Relaxed structures: P6/mmm LaZn5(10-10) on P4mm BaTiO3(110)

1 cell of LaZn5(10-10) on 1 of BaTiO3(110), with [0001] along [001]; the film is strained by +3.9% and −3.5% in the plane and +0.3% along its normal. The learned potential PET-MAD placed the film on the substrate, for up to three pairs of terminations. DFT then relaxed up to 6 Å on each side of the interface, with the rest of the substrate held and the rest of the film rigid, and the same atoms of each slab alone.

The interface (7 Ba, 3 La, 21 O, 7 Ti and 15 Zn atoms), relaxed in r2SCAN+rVV10:
53
Lattice="4.0379 0 0 0 5.6231 0 0 0 48" pbc="T T F"
O 1.973 1.396 7.457
Ba 4.036 5.618 8.478
O 3.964 2.929 8.64
Ti 2.059 2.592 8.721
O 1.956 4.353 9.964
O 1.985 1.456 10.127
Ti 2.103 5.542 11.434
O 3.947 5.612 11.431
Ba 0.016 2.79 11.477
O 1.974 1.406 12.859
O 1.974 4.217 12.859
Ba 0.013 0 14.265
Ti 2.087 2.812 14.265
O 3.953 2.812 14.265
O 1.974 1.406 15.671
O 1.974 4.217 15.671
Ti 2.087 0 17.077
O 3.953 0 17.077
Ba 0.013 2.812 17.077
O 1.974 1.406 18.482
O 1.974 4.217 18.482
Ba 0.013 0 19.888
Ti 2.087 2.812 19.888
O 3.953 2.812 19.888
O 1.986 1.398 21.34
O 1.991 4.201 21.348
Ba 4.027 2.816 22.673
Ti 2.011 5.618 22.657
O 4.007 5.616 22.749
O 1.997 1.434 24.16
O 1.995 4.268 24.241
Ti 2.003 2.764 25.44
Ba 4.018 5.606 25.478
O 4.015 2.858 25.648
O 1.998 1.658 27.025
La 4.019 2.465 28.135
Zn 2 5.041 28.293
Zn 4.019 5.302 29.794
Zn 2.001 0.971 30.664
Zn 2.001 3.852 30.76
Zn 4.02 2.364 31.41
Zn 2.001 2.389 33.004
La 4.02 5.18 33.026
Zn 4.02 2.361 34.587
Zn 2.002 0.959 35.391
Zn 2.001 3.764 35.388
Zn 4.019 5.169 36.155
La 4.022 2.36 37.658
Zn 1.999 5.17 37.723
Zn 4.015 5.167 39.481
Zn 1.996 1.038 39.873
Zn 1.995 3.675 39.876
Zn 4.013 2.355 40.688

The strained slab of P6/mmm LaZn5(10-10) alone (3 La and 15 Zn atoms), relaxed in r2SCAN+rVV10:
18
Lattice="4.0379 0 0 0 5.6231 0 0 0 25.6" pbc="T T F"
Zn 2.003 5.111 6.644
La 4.021 2.341 6.727
Zn 4.022 5.154 8.114
Zn 2.003 0.967 8.914
Zn 2.003 3.706 8.922
Zn 4.022 2.337 9.813
La 4.023 5.15 11.227
Zn 2.004 2.333 11.283
Zn 4.023 2.337 12.801
Zn 2.005 0.935 13.605
Zn 2.005 3.74 13.601
Zn 4.023 5.146 14.369
La 4.025 2.337 15.871
Zn 2.002 5.147 15.937
Zn 4.019 5.144 17.695
Zn 1.999 1.015 18.087
Zn 1.999 3.652 18.09
Zn 4.016 2.331 18.902

The interface (7 Ba, 3 La, 21 O, 7 Ti and 15 Zn atoms), relaxed in r2SCAN+rVV10:
53
Lattice="4.0379 0 0 0 5.6231 0 0 0 46.08" pbc="T T F"
O 1.973 1.396 6.524
Ba 4.036 5.618 7.545
O 3.964 2.929 7.707
Ti 2.059 2.592 7.788
O 1.956 4.353 9.03
O 1.985 1.456 9.194
Ba 0.016 2.79 10.544
Ti 2.103 5.542 10.501
O 3.947 5.612 10.498
O 1.974 1.406 11.926
O 1.974 4.217 11.926
Ba 0.013 0 13.332
Ti 2.087 2.812 13.332
O 3.953 2.812 13.332
O 1.974 1.406 14.738
O 1.974 4.217 14.738
Ti 2.087 0 16.144
O 3.953 0 16.144
Ba 0.013 2.812 16.144
O 1.974 1.406 17.549
O 1.974 4.217 17.549
Ba 0.013 0 18.955
Ti 2.087 2.812 18.955
O 3.953 2.812 18.955
O 1.97 1.414 20.373
O 1.974 4.224 20.395
Ti 2.088 5.607 21.75
O 3.944 0.015 21.784
Ba 0.013 2.823 21.761
O 1.961 1.456 23.169
O 1.956 4.299 23.248
Ti 2.115 2.755 24.529
Ba 4.037 0.052 24.567
O 3.926 2.886 24.551
O 1.96 1.447 25.961
Zn 1.986 4.866 26.892
La 1.961 2.173 28.105
Zn 3.997 4.924 28.333
Zn 1.974 4.995 29.805
Zn 3.99 0.79 30.527
Zn 3.989 3.509 30.502
Zn 1.97 2.136 31.397
Zn 3.99 2.129 32.915
La 1.971 4.941 32.915
Zn 1.971 2.128 34.464
Zn 3.989 0.736 35.232
Zn 3.988 3.521 35.227
Zn 1.968 4.936 36.007
Zn 3.986 4.938 37.489
La 1.972 2.126 37.607
Zn 1.966 4.935 39.213
Zn 3.986 0.828 39.627
Zn 3.987 3.422 39.629

The strained slab of P6/mmm LaZn5(10-10) alone (3 La and 15 Zn atoms), relaxed in r2SCAN+rVV10:
18
Lattice="4.0379 0 0 0 5.6231 0 0 0 25.92" pbc="T T F"
Zn 1.961 4.936 6.498
La 1.965 2.125 8.014
Zn 3.981 4.94 7.964
Zn 1.962 4.938 9.528
Zn 3.983 0.76 10.214
Zn 3.983 3.496 10.213
Zn 1.964 2.13 11.13
Zn 3.984 2.131 12.633
La 1.965 4.942 12.634
Zn 1.964 2.13 14.182
Zn 3.982 3.523 14.946
Zn 3.982 0.738 14.951
Zn 1.962 4.938 15.726
Zn 3.98 4.94 17.208
La 1.965 2.128 17.325
Zn 1.959 4.937 18.932
Zn 3.979 0.83 19.346
Zn 3.98 3.424 19.348

The interface (7 Ba, 3 La, 21 O, 7 Ti and 15 Zn atoms), relaxed in r2SCAN+rVV10:
53
Lattice="4.0379 0 0 0 5.6231 0 0 0 46.08" pbc="T T F"
O 1.973 1.396 6.733
Ba 4.036 5.618 7.754
O 3.964 2.929 7.916
Ti 2.059 2.592 7.997
O 1.956 4.353 9.24
O 1.985 1.456 9.403
Ti 2.103 5.542 10.709
O 3.947 5.612 10.707
Ba 0.016 2.79 10.753
O 1.974 1.406 12.135
O 1.974 4.217 12.135
Ba 0.013 0 13.541
Ti 2.087 2.812 13.541
O 3.953 2.812 13.541
O 1.974 1.406 14.947
O 1.974 4.217 14.947
Ti 2.087 0 16.353
O 3.953 0 16.353
Ba 0.013 2.812 16.353
O 1.974 1.406 17.758
O 1.974 4.217 17.758
Ba 0.013 0 19.164
Ti 2.087 2.812 19.164
O 3.953 2.812 19.164
O 1.967 1.432 20.573
O 1.981 4.243 20.622
Ti 2.089 0.003 21.971
O 3.949 0.051 22.018
Ba 0.003 2.855 21.951
O 1.979 1.557 23.319
O 1.967 4.372 23.491
Ti 2.012 2.756 24.712
Ba 4.016 0.071 24.903
O 3.991 2.961 24.942
O 1.976 1.448 25.959
Zn 4.021 3.112 27.04
Zn 2.001 1.52 27.948
Zn 1.998 4.197 27.953
Zn 4.016 0.001 28.524
Zn 1.994 5.548 30.146
La 4.013 2.779 30.165
Zn 4.013 5.608 31.69
Zn 1.994 1.358 32.518
Zn 1.994 4.176 32.521
Zn 4.013 2.766 33.317
Zn 1.993 2.765 34.815
La 4.015 5.578 34.831
Zn 4.01 2.764 36.313
Zn 1.991 1.409 37.165
Zn 1.991 4.118 37.164
Zn 4.007 5.57 37.935
La 4.014 2.758 39.414
Zn 1.987 5.574 39.398

The strained slab of P6/mmm LaZn5(10-10) alone (3 La and 15 Zn atoms), relaxed in r2SCAN+rVV10:
18
Lattice="4.0379 0 0 0 5.6231 0 0 0 25.6" pbc="T T F"
Zn 4.013 2.893 6.66
Zn 1.995 1.551 7.414
Zn 1.995 4.237 7.413
Zn 4.014 0.083 7.675
Zn 1.995 0.084 9.597
La 4.014 2.895 9.721
Zn 4.014 0.083 11.173
Zn 1.995 1.487 12.003
Zn 1.996 4.306 12.006
Zn 4.014 2.896 12.803
La 4.017 0.085 14.316
Zn 1.994 2.895 14.3
Zn 4.012 2.894 15.799
Zn 1.992 4.248 16.65
Zn 1.992 1.539 16.65
Zn 4.008 0.077 17.421
Zn 1.988 0.081 18.884
La 4.015 2.888 18.9
